Relaxed surfaces of Zr5Ga2C3 (R-3m)

Miller indices refer to the conventional cell with roughly a = 3.3 Å, c = 50.7 Å. A slab's termination, or an adsorbate's site, needn't be the most stable one. Unless it was free, the lattice is the bulk crystal's, which may come from another functional.

A (0 1 -1 11) slab (30 C, 20 Ga and 50 Zr atoms), relaxed in r2SCAN:
100
Lattice="6.6796 0 0 1.6699 19.8802 0 0 0 27.2321" pbc="T T F"
C 4.913 1.25 7.76
Zr 5.016 13.806 8.55
Zr 6.639 19.183 8.545
Zr 1.682 13.808 8.558
Zr 3.338 19.216 8.553
C 3.352 12.356 8.685
C 6.692 12.362 8.669
Ga 1.069 4.651 8.85
C 3.365 8.976 8.808
C 6.707 8.969 8.822
Zr 3.344 2.04 8.921
Zr 6.572 1.986 8.895
Zr 1.689 10.654 8.875
Zr 5.024 10.655 8.882
Ga 5.073 4.61 9.035
Zr 1.682 7.52 8.997
Zr 5.034 7.521 8.994
Ga 3.345 16.196 8.999
Ga 6.675 16.083 9.173
C 4.985 19.811 9.914
C 8.339 19.771 9.894
Zr 1.673 17.695 10.917
Zr 4.992 17.702 10.916
Zr 3.35 12.358 10.998
Zr 6.689 12.37 10.997
Ga 1.507 3.328 11.122
C 1.679 10.808 11.124
C 5.024 10.816 11.133
Ga 5.007 3.248 11.198
C 1.679 7.404 11.225
C 5.009 7.41 11.234
Zr 3.351 9.106 11.22
Zr 6.687 9.114 11.223
Ga 4.984 14.818 11.247
Zr 3.341 5.851 11.338
Ga 1.719 14.816 11.255
Zr 5.003 0.415 11.446
Zr 1.657 0.469 11.422
Zr 6.679 5.892 11.399
C 6.677 18.248 12.422
C 3.333 18.271 12.419
Zr 3.342 16.137 13.345
Zr 6.682 16.126 13.335
Ga 3.37 1.875 13.403
Ga 6.662 1.895 13.387
Zr 1.676 10.759 13.392
Zr 5.014 10.77 13.408
C 3.337 5.823 13.618
Zr 1.68 7.533 13.618
Zr 5 7.54 13.615
C 3.342 9.25 13.615
C 6.682 9.239 13.582
C 6.678 5.834 13.65
Zr 1.666 4.303 13.824
Zr 5.004 4.314 13.84
Ga 3.31 13.198 13.829
Ga 6.697 13.178 13.845
Zr 1.667 18.827 13.897
Zr 5.007 18.816 13.887
C 1.673 16.705 14.81
C 5.016 16.682 14.813
Zr 6.68 9.181 15.833
Zr 5.022 14.604 15.81
Zr 1.677 14.658 15.786
Zr 3.338 9.222 15.894
Ga 1.695 0.255 15.985
Ga 4.961 0.257 15.977
Zr 3.329 5.967 16.012
Zr 6.672 5.959 16.009
C 1.671 7.663 15.998
C 5.001 7.669 16.007
Ga 1.673 11.825 16.034
C 1.655 4.257 16.099
C 5.001 4.265 16.108
Ga 5.173 11.745 16.11
Zr 3.329 2.715 16.234
Zr 6.67 2.703 16.235
Zr 3.357 17.251 16.316
Zr 6.677 17.258 16.315
C 3.364 15.142 17.318
C 6.69 15.182 17.338
Ga 1.675 18.87 18.059
Zr 1.645 7.552 18.238
Zr 4.998 7.553 18.236
Ga 1.607 10.463 18.197
Ga 5.004 18.757 18.233
Zr 3.336 13.033 18.312
Zr 6.788 13.087 18.337
Zr 1.656 4.418 18.35
Zr 4.99 4.419 18.357
C 3.314 6.097 18.424
C 6.652 6.105 18.41
Ga 5.61 10.422 18.383
C 3.327 2.717 18.547
C 6.667 2.711 18.563
Zr 1.663 1.268 18.682
Zr 4.998 1.266 18.674
Zr 5.011 15.737 18.679
Zr 1.71 15.77 18.687
C 1.766 13.823 19.472

A (01-18) slab (12 C, 8 Ga and 20 Zr atoms), relaxed in r2SCAN:
40
Lattice="3.3398 0 0 0 18.4997 0 0 0 25.6953" pbc="T T F"
Zr 0 18.082 7.65
Zr 1.67 13.115 8.298
C 0 11.705 8.626
Ga 0 15.41 8.619
C 1.67 0.519 8.699
Zr 1.67 10.049 9.049
C 0 8.383 9.213
Zr 1.67 6.932 9.571
Ga 0 4.341 9.735
Zr 0 1.422 10.082
Zr 1.67 17.23 10.203
Zr 0 12.057 10.93
Ga 1.67 14.489 10.877
C 1.67 10.532 11.249
C 0 18.093 11.54
Zr 0 8.852 11.564
Ga 1.67 3.245 11.838
C 1.67 7.189 11.809
Zr 0 5.706 12.213
Zr 0 16.101 12.835
Zr 1.67 0.398 12.861
Zr 1.67 10.793 13.483
C 0 9.31 13.886
Ga 0 13.254 13.857
Zr 1.67 7.647 14.131
C 1.67 16.906 14.155
C 0 5.967 14.446
Ga 0 2.011 14.819
Zr 1.67 4.442 14.766
Zr 0 17.769 15.492
Zr 1.67 15.077 15.614
Ga 1.67 12.158 15.961
Zr 0 9.567 16.124
C 1.67 8.116 16.483
Zr 0 6.45 16.646
C 0 15.98 16.996
Ga 1.67 1.089 17.076
C 1.67 4.794 17.069
Zr 0 3.384 17.397
Zr 1.67 16.917 18.045

A (0 1 -1 11) slab (15 C, 10 Ga and 25 Zr atoms), relaxed in r2SCAN with the first 20 atoms held:
50
Lattice="3.3398 0 0 1.6699 19.8802 0 0 0 26.2766" pbc="T T F"
C 1.67 13.619 11.437
Zr 3.34 6.132 12.415
Zr 1.67 11.52 12.393
Ga 3.34 17.118 12.504
C 1.67 4.62 12.601
C 1.67 1.195 12.72
Zr 3.34 2.908 12.661
Ga 1.67 8.577 12.817
Zr 3.34 14.176 12.928
Zr 1.67 19.563 12.906
C 3.34 12.076 13.884
Zr 3.34 9.977 14.839
Zr 1.67 4.589 14.861
C 3.34 3.077 15.047
Ga 1.67 15.575 14.951
Zr 1.67 1.365 15.107
C 1.67 19.533 15.167
Ga 3.34 7.034 15.263
Zr 1.67 12.633 15.375
Zr 3.34 18.02 15.353
Zr 3.34 9.166 7.6
Zr 1.67 14.504 7.572
C 1.67 7.712 7.702
Ga 1.67 0.151 7.822
C 1.67 4.301 7.845
Zr 3.34 5.977 7.891
Zr 3.34 2.811 8.023
Zr 3.34 17.146 7.978
Ga 1.67 11.529 8.075
C 3.34 15.133 8.964
Ga 1.67 18.668 9.94
Zr 1.67 7.697 10.011
Zr 3.34 13.066 9.953
C 3.34 6.155 10.138
Zr 1.67 4.458 10.236
C 3.34 2.75 10.27
Ga 3.34 10.15 10.343
Zr 1.67 15.721 10.439
Zr 1.67 1.243 10.476
C 1.67 10.569 16.356
Ga 3.34 14.295 17.093
Zr 3.34 3.022 17.301
Zr 1.67 19.748 17.442
C 1.67 1.53 17.485
Ga 1.67 5.609 17.465
Zr 1.67 8.517 17.525
Zr 1.67 16.58 17.745
C 3.34 18.029 17.656
Zr 3.34 11.198 17.761
C 3.34 9.319 18.537

A (0 1 -1 17) slab (30 C, 20 Ga and 50 Zr atoms), relaxed in r2SCAN:
100
Lattice="6.6796 0 0 1.6699 23.4815 0 0 0 25.3561" pbc="T T F"
Ga 3.381 13.233 7.705
C 6.758 17.759 7.736
Zr 6.731 15.717 8.063
Zr 3.376 15.841 8.091
Zr 3.316 2.233 8.166
Zr 6.647 2.226 8.178
C 1.645 3.661 8.298
C 4.986 3.66 8.297
Zr 3.317 5.313 8.7
Zr 6.663 5.327 8.697
C 1.661 7.003 8.836
C 4.991 7.01 8.821
Ga 6.575 11.615 8.759
Zr 3.322 8.429 8.991
Zr 6.673 8.487 9.034
Zr 1.719 18.315 8.98
Zr 5.139 18.27 9.029
Ga 8.146 21.267 9.336
Ga 3.97 20.869 9.541
C 1.707 16.034 9.551
C 5.047 16.036 9.552
Zr 1.692 13.711 10.047
Zr 5.013 13.729 10.04
Ga 1.792 10.58 10.12
Zr 1.625 0.118 10.187
Zr 4.984 0.119 10.164
C 3.309 1.641 10.294
C 6.635 1.642 10.31
Ga 4.902 10.416 10.3
Zr 1.65 3.325 10.69
Zr 4.987 3.323 10.683
C 3.322 5 10.936
C 6.657 4.995 10.919
Zr 1.649 6.528 11.129
Zr 4.986 6.56 11.097
Zr 6.717 16.217 11.14
Zr 3.358 16.25 11.157
Ga 6.826 19.202 11.297
Ga 3.368 19.106 11.426
C 3.345 13.989 11.605
C 6.692 13.993 11.616
Ga 6.76 8.852 11.934
Ga 3.258 8.793 11.996
Zr 3.326 11.782 12.2
Zr 6.681 11.771 12.164
Zr 1.704 21.518 12.207
Zr 5.018 21.511 12.192
C 3.351 23.086 12.348
C 6.687 23.061 12.316
Zr 3.34 1.274 12.678
Zr 6.68 1.274 12.678
C 4.998 2.944 13.008
C 1.663 2.968 13.04
Zr 6.645 4.512 13.149
Zr 3.332 4.519 13.165
Zr 5.023 14.247 13.156
Zr 1.668 14.259 13.192
Ga 1.59 17.178 13.422
Ga 5.092 17.237 13.36
C 1.658 12.037 13.74
C 5.005 12.041 13.752
Ga 4.981 6.924 13.93
Ga 1.524 6.828 14.06
Zr 1.633 9.813 14.216
Zr 4.991 9.779 14.199
Zr 6.7 19.501 14.227
Zr 3.364 19.47 14.259
C 1.692 21.035 14.437
C 5.027 21.029 14.421
Zr 3.362 22.707 14.673
Zr 6.699 22.705 14.666
C 6.724 0.906 15.046
C 3.371 0.908 15.062
Ga 3.447 15.614 15.056
Zr 1.696 2.429 15.192
Zr 5.055 2.43 15.169
Ga 6.557 15.45 15.236
Zr 3.336 12.301 15.316
Zr 6.657 12.319 15.309
Ga 4.379 5.161 15.815
C 3.302 9.994 15.804
C 6.642 9.996 15.805
Ga 6.883 4.762 16.02
Zr 3.211 7.76 16.327
Zr 1.676 17.543 16.322
Zr 6.63 7.715 16.376
Zr 5.027 17.601 16.365
C 3.358 19.02 16.535
C 6.688 19.027 16.52
Ga 1.775 14.415 16.597
Zr 1.686 20.703 16.659
Zr 5.032 20.717 16.656
C 3.363 22.37 17.059
C 6.704 22.369 17.058
Zr 0.032 0.323 17.178
Zr 3.363 0.316 17.19
Zr 4.973 10.189 17.265
Zr 1.619 10.313 17.293
C 1.592 8.271 17.62
Ga 4.969 12.797 17.652

A (1 0 -1 22) slab (18 C, 12 Ga and 30 Zr atoms), relaxed in r2SCAN:
60
Lattice="3.3398 0 0 0 27.0673 0 0 0 24.7705" pbc="T T F"
Zr 0 6.112 7.444
Zr 0 13.631 7.56
C 1.67 4.586 7.707
C 0 15.636 8.074
Zr 0 3.11 8.194
Zr 0 18.026 8.192
C 0 20.285 8.246
Ga 0 10.834 8.259
Zr 0 22.37 8.282
Ga 0 0.119 8.608
Zr 1.67 8.403 9.218
Zr 1.67 15.606 9.472
C 0 6.844 9.552
C 1.67 17.887 9.661
C 1.67 22.615 9.725
Zr 1.67 20.217 9.796
Ga 1.67 12.67 9.867
Ga 1.67 1.688 10.03
Zr 1.67 5.285 9.967
Zr 1.67 24.877 9.993
Zr 0 10.588 11.135
Zr 0 17.895 11.315
Ga 0 3.374 11.357
C 1.67 9.017 11.438
C 0 20.17 11.505
Zr 0 22.522 11.524
C 0 24.901 11.524
Zr 0 0.103 11.765
Zr 0 7.467 11.775
Ga 0 14.987 11.886
Ga 1.67 5.281 12.885
Zr 1.67 12.801 12.995
Zr 1.67 20.165 13.006
C 1.67 22.434 13.247
Zr 1.67 24.813 13.247
C 1.67 0.098 13.266
C 0 11.251 13.332
Ga 1.67 16.893 13.413
Zr 1.67 2.373 13.455
Zr 1.67 9.68 13.635
Ga 0 18.58 14.741
Zr 0 14.983 14.803
Zr 0 22.458 14.778
Ga 0 7.598 14.904
Zr 0 0.05 14.975
C 0 24.72 15.045
C 0 2.381 15.109
C 1.67 13.424 15.218
Zr 0 4.662 15.298
Zr 0 11.864 15.553
Ga 1.67 20.149 16.162
Ga 1.67 9.433 16.511
Zr 1.67 24.965 16.489
C 1.67 27.05 16.524
Zr 1.67 2.241 16.579
Zr 1.67 17.158 16.576
C 1.67 4.632 16.696
C 0 15.681 17.063
Zr 1.67 6.636 17.21
Zr 1.67 14.156 17.326

A (0 1 -1 20) slab (18 C, 12 Ga and 30 Zr atoms), relaxed in r2SCAN with the first 22 atoms held:
60
Lattice="3.3398 0 0 0 25.5843 0 0 0 25.884" pbc="T T F"
Zr 1.67 13.485 10.78
Zr 0 4.985 11.302
C 1.67 6.488 11.558
Zr 0 23.223 11.678
Ga 0 15.712 11.867
Zr 0 8.145 11.992
C 0 20.937 11.992
Ga 0 0.579 12.116
Zr 0 18.652 12.305
C 1.67 9.803 12.425
Zr 0 11.305 12.681
Zr 1.67 2.805 13.203
C 0 4.308 13.459
Zr 1.67 21.043 13.579
Ga 1.67 13.532 13.768
Zr 1.67 5.965 13.892
C 1.67 18.757 13.892
Ga 1.67 23.983 14.017
Zr 1.67 16.472 14.206
C 0 7.623 14.326
Zr 1.67 9.125 14.582
Zr 0 0.626 15.104
Zr 0 9.401 7.545
C 1.67 10.829 7.774
Zr 0 1.765 7.868
Zr 0 12.459 8.284
Ga 0 4.602 8.45
C 0 25.307 8.391
C 1.67 14.144 8.546
Zr 0 23.151 8.568
Zr 0 15.584 8.86
Ga 0 18.834 8.886
Zr 1.67 7.126 9.399
C 0 8.642 9.63
Zr 1.67 25.459 9.831
Ga 1.67 2.815 10.133
Zr 1.67 10.306 10.123
C 1.67 23.138 10.056
Ga 1.67 17.405 10.323
Zr 1.67 20.817 10.406
C 0 11.968 10.487
C 1.67 2.143 15.397
Zr 0 18.878 15.478
Ga 0 22.29 15.561
Zr 0 3.805 15.761
Ga 0 11.295 15.751
C 0 16.556 15.828
Zr 0 14.236 16.053
C 1.67 5.469 16.254
Zr 0 6.984 16.485
Ga 1.67 20.861 16.998
Zr 1.67 24.111 17.024
Zr 1.67 16.544 17.316
C 0 25.551 17.338
Ga 1.67 9.508 17.434
C 1.67 14.388 17.493
Zr 1.67 1.651 17.6
Zr 1.67 12.345 18.016
C 0 3.281 18.11
Zr 1.67 4.709 18.339

A (0 1 -1 17) slab (15 C, 10 Ga and 25 Zr atoms), relaxed in r2SCAN with the first 19 atoms held:
50
Lattice="3.3398 0 0 1.6699 23.4815 0 0 0 25.2491" pbc="T T F"
Ga 1.67 3.837 10.74
C 3.34 22.1 11.038
Ga 3.34 16.881 11.337
Zr 3.34 19.847 11.535
Zr 3.34 6.144 11.642
C 1.67 7.662 11.776
Zr 3.34 9.35 12.074
C 1.67 11.037 12.372
Zr 3.34 12.555 12.505
Zr 1.67 22.333 12.612
Ga 3.34 1.818 12.811
C 1.67 20.081 13.11
Ga 1.67 14.862 13.408
Zr 1.67 17.828 13.607
Zr 1.67 4.126 13.714
C 3.34 5.644 13.847
Zr 1.67 7.331 14.145
C 3.34 9.018 14.443
Zr 1.67 10.536 14.577
Zr 3.34 10.265 7.541
C 1.67 11.703 7.667
Zr 3.34 13.371 8.066
C 1.67 15.066 8.234
Zr 3.34 16.521 8.448
Zr 3.34 2.654 8.52
Ga 3.34 5.513 8.855
C 3.34 0.665 9.193
Ga 1.67 18.744 9.368
Zr 1.67 8.132 9.574
Zr 1.67 21.947 9.555
C 3.34 9.659 9.678
Zr 1.67 11.359 10.038
C 3.34 13.037 10.289
Zr 1.67 14.576 10.491
Zr 1.67 0.904 10.614
Ga 1.67 0.308 14.44
Zr 3.34 20.326 14.688
C 3.34 18.048 15.224
Ga 3.34 12.792 15.58
Zr 3.34 15.751 15.629
Zr 3.34 2.209 15.808
C 1.67 3.657 16.006
Ga 1.67 22.483 16.011
Zr 3.34 5.384 16.123
C 1.67 7.025 16.515
Zr 3.34 8.515 16.635
Zr 1.67 18.152 16.708
C 1.67 16.017 17.051
Ga 1.67 11.153 17.381
Zr 1.67 14.03 17.745

A (1 0 -1 13) slab (30 C, 20 Ga and 50 Zr atoms), relaxed in r2SCAN:
100
Lattice="6.6796 0 0 -1.6699 20.9723 0 0 0 26.5951" pbc="T T F"
Zr 0.003 0.042 7.735
C 0.009 2.063 8.405
C 3.343 2.498 8.544
Ga 4.776 15.727 8.476
Ga 1.862 15.783 8.465
Zr -0.099 18.17 8.464
Zr 3.408 18.245 8.487
C 0.006 11.328 8.64
C 3.343 11.33 8.648
Zr 1.666 9.814 8.689
Zr 5.022 9.805 8.692
Zr 1.68 12.896 8.748
Zr 5.007 12.884 8.74
Zr 0.006 4.201 9.025
Zr 3.34 4.425 9.109
C -0.125 20.292 9.11
C 3.461 20.351 9.129
Ga 0.025 7.452 9.268
Ga 3.33 7.61 9.472
Zr 1.721 1.728 9.79
Zr 4.967 1.727 9.793
C 1.637 3.979 10.502
C 5.048 3.991 10.495
Zr 1.666 20.075 10.473
Ga 1.611 17.226 10.657
Ga 5.051 17.178 10.663
Zr 5.013 20.036 10.714
Zr 0.006 14.706 10.905
Zr 3.33 14.709 10.941
Zr -0.004 11.481 11
Zr 3.347 11.461 11.011
C 1.676 13.055 10.978
C 5.004 13.073 10.964
Zr 1.66 6.08 11.328
Zr 5.02 6.088 11.332
Ga 1.613 9.015 11.426
Ga 5.063 9.025 11.425
C 3.345 1.119 11.473
C -0.002 1.137 11.556
Zr -0.002 3.428 12.165
Zr 3.344 3.446 12.18
Ga 3.204 18.695 12.624
Ga 0.132 18.726 12.667
C 0 5.737 12.831
C 3.34 5.743 12.83
Zr 1.685 0.776 12.954
Zr 4.995 0.769 12.968
Zr 1.668 13.221 13.23
Zr 5.014 13.272 13.206
C 0 14.807 13.298
C 3.34 14.807 13.298
Zr 1.665 16.343 13.389
Zr 5.012 16.394 13.365
Zr -0.015 7.866 13.641
Zr 3.355 7.874 13.627
C 1.67 2.906 13.764
C 5.009 2.9 13.765
Ga -0.132 10.889 13.928
Ga 3.476 10.92 13.971
Zr 1.672 5.214 14.43
Zr 5.006 5.196 14.415
C 1.672 7.505 15.039
C 5.004 7.524 15.123
Ga -1.613 20.6 15.17
Ga 1.617 20.59 15.17
Zr 0.01 2.562 15.267
Zr 3.329 2.554 15.263
C 1.675 16.542 15.631
C 5.004 16.56 15.618
Zr 0.004 18.134 15.596
Zr 3.333 18.154 15.584
Zr -0.006 14.909 15.69
Zr 3.349 14.906 15.654
Zr 1.667 9.579 15.881
Ga 1.629 12.437 15.932
Ga 5.069 12.389 15.938
C 0.033 4.664 16.093
C 3.302 4.652 16.1
Zr 5.014 9.54 16.122
Zr -0.051 6.915 16.805
Zr 3.383 6.915 16.802
Ga 5.02 1.033 17.123
Ga 1.645 1.191 17.327
Zr 5.01 4.217 17.486
C 0.125 9.323 17.485
C 3.219 9.264 17.466
Zr 1.664 4.442 17.57
Zr 4.999 16.719 17.848
Zr 1.672 16.731 17.855
C 3.336 18.285 17.947
Zr 1.658 19.81 17.903
Zr 5.014 19.801 17.906
C -0.006 18.287 17.955
C 5.006 6.145 18.051
Zr 0.099 11.445 18.131
Zr 3.272 11.37 18.108
Ga 4.817 13.832 18.13
Ga 1.903 13.888 18.119
C 1.661 6.579 18.19
Zr 1.667 8.6 18.861

A (0 1 -1 26) slab (21 C, 14 Ga and 35 Zr atoms), relaxed in r2SCAN with the first 40 atoms held:
70
Lattice="3.3398 0 0 0 30.1845 0 0 0 29.7541" pbc="T T F"
Zr 0 12.725 12.034
C 0 19.764 12.144
Ga 0 8.251 12.286
Ga 1.67 25.697 12.334
C 1.67 14.183 12.477
Zr 1.67 21.222 12.587
C 1.67 0.68 13.116
Zr 1.67 2.987 13.093
Zr 0 15.773 13.116
Zr 1.67 28.558 13.139
Zr 1.67 10.323 13.645
C 1.67 17.362 13.755
Ga 1.67 5.849 13.898
Ga 0 23.295 13.945
C 0 11.781 14.088
Zr 0 18.82 14.198
Zr 0 0.585 14.704
Zr 1.67 13.371 14.727
Zr 0 26.156 14.75
C 0 28.463 14.727
Zr 0 7.921 15.256
C 0 14.96 15.366
Ga 0 3.447 15.509
Ga 1.67 20.893 15.556
C 1.67 9.379 15.699
Zr 1.67 16.418 15.809
Zr 0 10.969 16.338
C 1.67 26.061 16.338
Zr 1.67 28.368 16.316
Zr 1.67 23.754 16.361
Zr 1.67 5.519 16.867
C 1.67 12.558 16.977
Ga 1.67 1.045 17.12
Ga 0 18.491 17.168
C 0 6.977 17.31
Zr 0 14.016 17.42
Zr 1.67 8.567 17.95
C 0 23.659 17.95
Zr 0 25.966 17.927
Zr 0 21.352 17.972
Ga 0 2.821 7.698
Zr 0 5.617 8.375
Ga 1.67 29.352 9.818
Zr 1.67 3.162 9.905
C 1.67 5.461 9.902
Zr 1.67 7.729 9.89
Zr 1.67 15.202 10.482
Ga 1.67 10.448 10.754
C 0 16.594 10.88
Ga 0 27.635 10.98
Zr 0 0.733 11.536
C 0 3.055 11.516
Zr 0 5.382 11.472
Zr 1.67 18.142 11.616
Zr 0 3.081 18.444
Ga 0 29.348 18.412
C 0 10.172 18.629
C 1.67 4.544 18.935
Zr 1.67 11.608 19.013
C 1.67 21.574 19.272
Zr 0 6.144 19.517
Zr 1.67 23.564 19.474
Ga 1.67 27.756 19.688
Zr 1.67 0.748 20.103
C 1.67 7.733 20.209
C 0 2.142 20.579
Zr 0 9.153 20.628
Zr 1.67 3.774 21.061
C 0 5.312 21.781
Zr 1.67 6.699 22.188

A (0 1 -1 26) slab (33 C, 22 Ga and 55 Zr atoms), relaxed in r2SCAN with the first 40 atoms held:
110
Lattice="3.3398 0 0 0 30.1845 0 0 0 36.1992" pbc="T T F"
Zr 0 7.921 15.256
C 0 14.96 15.366
Ga 0 3.447 15.509
Ga 1.67 20.893 15.556
C 1.67 9.379 15.699
Zr 1.67 16.418 15.809
Zr 0 10.969 16.338
C 1.67 26.061 16.338
Zr 1.67 28.368 16.316
Zr 1.67 23.754 16.361
Zr 1.67 5.519 16.867
C 1.67 12.558 16.977
Ga 1.67 1.045 17.12
Ga 0 18.491 17.168
C 0 6.977 17.31
Zr 0 14.016 17.42
Zr 1.67 8.567 17.95
C 0 23.659 17.95
Zr 0 25.966 17.927
Zr 0 21.352 17.972
Zr 0 3.117 18.479
C 0 10.156 18.589
Ga 0 28.827 18.732
Ga 1.67 16.089 18.779
C 1.67 4.575 18.922
Zr 1.67 11.614 19.032
Zr 1.67 23.564 19.538
Zr 0 6.165 19.561
Zr 1.67 18.95 19.584
C 1.67 21.257 19.561
Zr 1.67 0.715 20.09
C 1.67 7.754 20.2
Ga 1.67 26.425 20.343
Ga 0 13.687 20.39
C 0 2.173 20.533
Zr 0 9.212 20.643
Zr 0 21.162 21.149
Zr 1.67 3.763 21.172
Zr 0 16.548 21.195
C 0 18.855 21.172
Ga 0 2.682 7.753
Zr 0 5.567 8.375
Zr 1.67 3.149 9.907
C 1.67 5.441 9.907
Zr 1.67 7.701 9.852
Ga 1.67 29.205 9.918
Zr 1.67 15.218 10.484
Ga 1.67 10.417 10.77
C 0 16.603 10.901
Ga 0 27.498 11.115
Zr 0 0.702 11.535
C 0 3.039 11.517
Zr 0 5.37 11.475
Zr 1.67 18.14 11.631
Zr 0 12.72 12.03
Ga 0 8.257 12.249
C 0 19.772 12.16
C 1.67 14.191 12.449
Ga 1.67 25.621 12.374
Zr 1.67 21.158 12.613
Zr 1.67 2.955 13.075
C 1.67 0.682 13.151
Zr 0 15.768 13.155
Zr 1.67 28.578 13.191
Zr 1.67 10.316 13.656
C 1.67 17.368 13.739
Ga 1.67 5.8 13.92
Ga 0 23.109 14.007
C 0 11.8 14.068
Zr 0 18.822 14.256
Zr 0 0.593 14.722
Zr 1.67 13.378 14.721
Zr 0 26.136 14.735
C 0 28.468 14.767
Zr 0 28.494 21.701
C 0 5.357 21.849
Ga 0 24.013 21.947
C 1.67 29.947 22.144
Zr 1.67 6.842 22.245
Ga 1.67 11.216 22.18
Zr 1.67 18.764 22.733
Zr 0 1.346 22.78
C 1.67 16.454 22.771
Zr 1.67 14.175 22.86
Zr 1.67 26.068 23.3
C 1.67 2.953 23.443
Ga 0 9.097 23.479
Ga 1.67 21.698 23.494
C 0 27.532 23.742
Zr 0 4.382 23.847
Zr 0 16.476 24.351
Zr 1.67 29.107 24.385
C 0 14.151 24.488
Zr 0 11.768 24.755
Ga 0 19.837 24.772
Zr 0 23.647 24.89
C 0 0.538 25.066
C 1.67 25.111 25.377
Zr 1.67 1.967 25.462
C 1.67 12.129 26.001
Zr 1.67 14.138 26
Zr 0 26.703 25.956
Ga 1.67 18.271 26.108
Zr 1.67 21.332 26.539
C 1.67 28.291 26.648
C 0 22.721 27.033
Zr 0 29.709 27.066
Zr 1.67 24.344 27.508
C 0 25.884 28.226
Zr 1.67 27.266 28.631

A (0 1 -1 23) slab (18 C, 12 Ga and 30 Zr atoms), relaxed in r2SCAN with the first 28 atoms held:
60
Lattice="3.3398 0 0 1.6699 27.8292 0 0 0 27.7448" pbc="T T F"
Zr 3.34 13.201 11.447
C 3.34 3.544 11.477
Zr 1.67 21.716 11.507
Zr 3.34 1.242 11.633
C 1.67 14.682 11.805
Ga 3.34 8.749 11.958
Zr 3.34 16.306 12.35
Ga 3.34 23.863 12.743
C 1.67 17.93 12.896
Zr 1.67 3.54 13.068
C 1.67 1.239 13.224
Zr 1.67 10.896 13.194
Zr 3.34 19.411 13.254
Zr 3.34 26.767 13.381
C 3.34 12.377 13.552
Ga 1.67 6.444 13.706
Zr 1.67 14.001 14.098
Ga 1.67 21.559 14.491
C 3.34 15.625 14.644
Zr 3.34 1.236 14.816
Zr 3.34 8.591 14.942
Zr 1.67 17.107 15.002
C 1.67 26.764 14.972
Zr 1.67 24.462 15.128
C 1.67 10.073 15.3
Ga 3.34 4.139 15.453
Zr 3.34 11.697 15.846
Ga 3.34 19.254 16.238
Ga 3.34 2.98 7.75
Zr 3.34 5.893 8.208
Zr 1.67 8.104 9.578
C 1.67 5.852 9.74
Zr 1.67 15.596 9.756
Zr 1.67 3.575 9.871
C 3.34 17.01 10.073
Ga 1.67 10.862 10.303
Ga 3.34 27.101 10.263
Zr 1.67 18.599 10.722
C 3.34 20.295 11.135
Zr 3.34 5.862 11.311
Ga 1.67 25.365 11.264
C 1.67 13.34 16.429
Zr 3.34 26.836 16.527
Zr 1.67 6.252 16.655
Zr 3.34 14.799 16.722
C 3.34 24.49 16.755
Ga 1.67 2.33 16.868
C 3.34 7.743 17.062
Zr 3.34 22.093 17.107
Zr 1.67 9.37 17.55
C 3.34 11.004 18.15
Ga 3.34 0.811 18.231
C 1.67 22.512 18.331
Zr 1.67 24.519 18.258
Zr 3.34 4.028 18.445
Zr 1.67 12.441 18.49
C 1.67 5.444 18.841
Zr 3.34 7.102 19.23
C 1.67 8.675 19.861
Zr 3.34 10.085 20.184

A (1 0 -1 16) slab (30 C, 20 Ga and 50 Zr atoms), relaxed in r2SCAN with the first 40 atoms held:
100
Lattice="6.6796 0 0 0 22.819 0 0 0 25.6568" pbc="T T F"
Zr 0 2.657 11.14
Zr 3.34 2.657 11.14
Ga 1.67 12.728 11.059
Ga 5.01 12.728 11.059
Zr 1.67 9.742 11.181
Zr 5.01 9.742 11.181
Ga 0 22.49 11.262
Ga 3.34 22.49 11.262
C 0 4.83 11.763
C 3.34 4.83 11.763
Zr 1.67 20.171 12.081
Zr 5.01 20.171 12.081
Zr 0 7.177 12.226
Zr 3.34 7.177 12.226
C 0 18.586 12.226
C 3.34 18.586 12.226
Zr 1.67 17.002 12.372
Zr 5.01 17.002 12.372
C 0 9.524 12.69
C 3.34 9.524 12.69
Ga 0 14.683 13.191
Ga 3.34 14.683 13.191
Zr 1.67 4.612 13.271
Zr 5.01 4.612 13.271
Zr 0 11.697 13.313
Zr 3.34 11.697 13.313
Ga 1.67 1.626 13.393
Ga 5.01 1.626 13.393
C 1.67 6.785 13.894
C 5.01 6.785 13.894
Zr 0 22.126 14.212
Zr 3.34 22.126 14.212
Zr 1.67 9.132 14.358
Zr 5.01 9.132 14.358
C 1.67 20.542 14.358
C 5.01 20.542 14.358
Zr 0 18.957 14.503
Zr 3.34 18.957 14.503
C 1.67 11.479 14.821
C 5.01 11.479 14.821
C 0.04 1.272 7.639
Zr 1.64 16.249 7.917
Zr 4.997 16.24 7.903
C 3.323 14.685 8.006
C 6.658 14.683 8.001
Zr 0.015 3.411 8.118
Zr 3.347 3.515 8.114
Zr 1.655 13.169 8.216
Zr 4.991 13.164 8.218
C 3.345 5.566 8.613
C 0.01 5.659 8.606
Zr 1.65 0.729 8.873
Zr 5.104 0.76 8.879
Zr 0.003 7.73 9.059
Zr 3.342 7.692 9.051
Ga 3.321 10.936 9.051
Ga 6.67 10.975 9.095
Ga 1.688 20.636 9.268
Ga 4.301 20.819 9.355
C 1.691 2.945 9.545
C 5.007 2.95 9.534
Zr 6.66 18.226 9.944
Zr 3.309 18.199 9.963
Zr 1.662 5.249 10.11
Zr 5.026 5.249 10.109
C 1.634 16.637 10.107
C 4.998 16.638 10.097
Zr 3.324 15.054 10.305
Zr 6.663 15.057 10.306
C 1.676 7.567 10.512
C 5.007 7.565 10.51
Ga 1.957 16.502 15.12
Ga 4.887 16.541 15.128
Ga 0.093 3.242 15.2
Ga 3.213 3.267 15.245
Zr 3.345 6.538 15.409
Zr 6.678 6.541 15.408
Zr 1.681 13.64 15.435
Zr 5.031 13.694 15.405
C 0.007 8.77 16.03
C 3.331 8.756 16.039
Zr 4.993 1.215 16.313
Zr 1.647 1.143 16.37
Zr 6.601 11.118 16.537
Zr 3.434 11.156 16.546
C 3.304 22.482 16.542
Zr 1.651 20.904 16.574
Zr 4.985 20.947 16.579
C 6.656 22.495 16.553
Ga 5.022 4.36 16.685
C 3.36 13.521 16.777
C 0.004 13.817 16.805
Zr 0.122 15.826 17.246
Ga 2.198 18.12 17.217
Ga 4.982 18.14 17.181
Zr 1.674 8.608 17.445
Zr 3.46 15.499 17.44
Zr 5.012 8.482 17.474
Ga 1.673 5.957 17.682
C 5.034 10.47 17.889
